Relaxed structures: Fm-3m Pt(100) on Fm-3m Co2FeAl(110)

6 cells of Pt(100) on 2 of Co2FeAl(110), with [011] along [001]; the film is strained by +1.4% and −4.4% in the plane and +2.1% along its normal. The learned potential PET-MAD placed the film on the substrate, for up to three pairs of terminations. DFT then relaxed up to 6 Å on each side of the interface, with the rest of the substrate held and the rest of the film rigid, and the same atoms of each slab alone.

The interface (Al12Co24Fe12Pt36), relaxed in r2SCAN+rVV10:
84
Lattice="0 5.6437 0 -7.9814 0 0 0 0 35.84" pbc="T T F"
Al -5.986 0 6.846
Al -1.995 0 6.846
Co -3.991 1.411 6.846
Co 0 1.411 6.846
Fe -5.986 2.822 6.846
Fe -1.995 2.822 6.846
Co -3.991 4.233 6.846
Co 0 4.233 6.846
Fe -3.991 0 8.842
Fe 0 0 8.842
Co -5.986 1.411 8.842
Co -1.995 1.411 8.842
Al -3.991 2.822 8.842
Al 0 2.822 8.842
Co -5.986 4.233 8.842
Co -1.995 4.233 8.842
Al -5.986 0 10.837
Al -1.995 0 10.837
Co -3.991 1.411 10.837
Co 0 1.411 10.837
Fe -5.986 2.822 10.837
Fe -1.995 2.822 10.837
Co -3.991 4.233 10.837
Co 0 4.233 10.837
Fe -3.99 0 12.816
Fe 0 0 12.839
Co -5.988 1.414 12.841
Co -1.993 1.414 12.841
Al -3.99 2.822 12.808
Al 0 2.822 12.835
Co -5.988 4.23 12.841
Co -1.993 4.23 12.841
Al -5.996 0 14.822
Al -1.983 0 14.822
Co -3.99 1.416 14.801
Fe -5.987 2.822 14.838
Fe -1.992 2.822 14.838
Co -3.99 4.228 14.801
Co -7.98 1.422 14.873
Co -7.98 4.222 14.873
Fe -3.989 0 16.688
Fe -7.98 0 16.813
Al -3.989 2.821 16.762
Co -5.974 1.379 16.904
Co -2.004 1.379 16.903
Al -7.979 2.822 16.886
Co -5.973 4.265 16.904
Co -2.004 4.266 16.903
Pt -3.986 1.399 18.765
Pt -3.986 4.242 18.765
Pt -6.573 0 18.994
Pt -1.397 0.003 18.995
Pt -6.556 2.822 18.968
Pt -1.422 2.825 18.968
Pt -7.977 1.418 21.02
Pt -7.977 4.229 21.02
Pt -5.314 1.413 21.119
Pt -2.66 1.414 21.119
Pt -5.314 4.232 21.119
Pt -2.66 4.234 21.119
Pt -6.659 0 23.097
Pt -3.986 0 23.109
Pt -1.313 0 23.098
Pt -6.66 2.822 23.102
Pt -3.987 2.822 23.107
Pt -1.313 2.822 23.103
Pt -7.977 1.41 25.11
Pt -5.316 1.41 25.11
Pt -2.656 1.41 25.11
Pt -7.977 4.232 25.11
Pt -5.316 4.232 25.11
Pt -2.656 4.232 25.11
Pt -6.647 0 27.11
Pt -3.986 0 27.11
Pt -1.326 0 27.11
Pt -6.647 2.822 27.11
Pt -3.986 2.822 27.11
Pt -1.326 2.822 27.11
Pt -7.976 1.413 29.063
Pt -5.315 1.413 29.063
Pt -2.655 1.413 29.063
Pt -7.976 4.234 29.063
Pt -5.315 4.234 29.063
Pt -2.655 4.234 29.063

The strained slab of Fm-3m Pt(100) alone (Pt36), relaxed in r2SCAN+rVV10:
36
Lattice="0 5.6437 0 -7.9814 0 0 0 0 23.04" pbc="T T F"
Pt -6.641 0.002 6.555
Pt -6.641 2.824 6.555
Pt -3.98 2.82 6.555
Pt -1.32 2.821 6.555
Pt -3.98 5.642 6.555
Pt -1.32 5.643 6.555
Pt -7.97 1.411 8.518
Pt -5.31 1.411 8.518
Pt -2.649 1.409 8.518
Pt -7.97 4.233 8.518
Pt -5.31 4.232 8.518
Pt -2.649 4.231 8.518
Pt -6.64 2.82 10.512
Pt -3.98 2.819 10.512
Pt -1.319 2.819 10.512
Pt -6.64 5.642 10.512
Pt -3.98 5.641 10.512
Pt -1.319 5.641 10.512
Pt -7.97 1.407 12.516
Pt -5.31 1.407 12.516
Pt -2.649 1.407 12.516
Pt -7.97 4.229 12.516
Pt -5.31 4.229 12.516
Pt -2.649 4.229 12.516
Pt -6.64 2.818 14.516
Pt -3.98 2.818 14.516
Pt -1.32 2.818 14.516
Pt -6.64 5.64 14.516
Pt -3.98 5.64 14.516
Pt -1.32 5.64 14.516
Pt -7.969 1.409 16.47
Pt -5.309 1.409 16.47
Pt -2.649 1.409 16.47
Pt -7.969 4.231 16.47
Pt -5.309 4.231 16.47
Pt -2.649 4.231 16.47
